Relaxed crystal structures

Ca3FeO4 (R-3m), relaxed in r2SCAN+U:
{"group": "R-3m", "cell": {"a": 3.327, "c": 31.855}, "sites": [["Fe", "3a", 0, 0, 0], ["Ca", "3b", 0, 0, 0.5], ["Ca", "6c", 0, 0, 0.2545], ["O", "6c", 0, 0, 0.1228], ["O", "6c", 0, 0, 0.3689]]}

Ca3FeO4 (R-3m), relaxed in HSE06:
{"group": "R-3m", "cell": {"a": 3.324, "c": 31.883}, "sites": [["Fe", "3a", 0, 0, 0], ["Ca", "3b", 0, 0, 0.5], ["Ca", "6c", 0, 0, 0.2545], ["O", "6c", 0, 0, 0.1228], ["O", "6c", 0, 0, 0.3689]]}
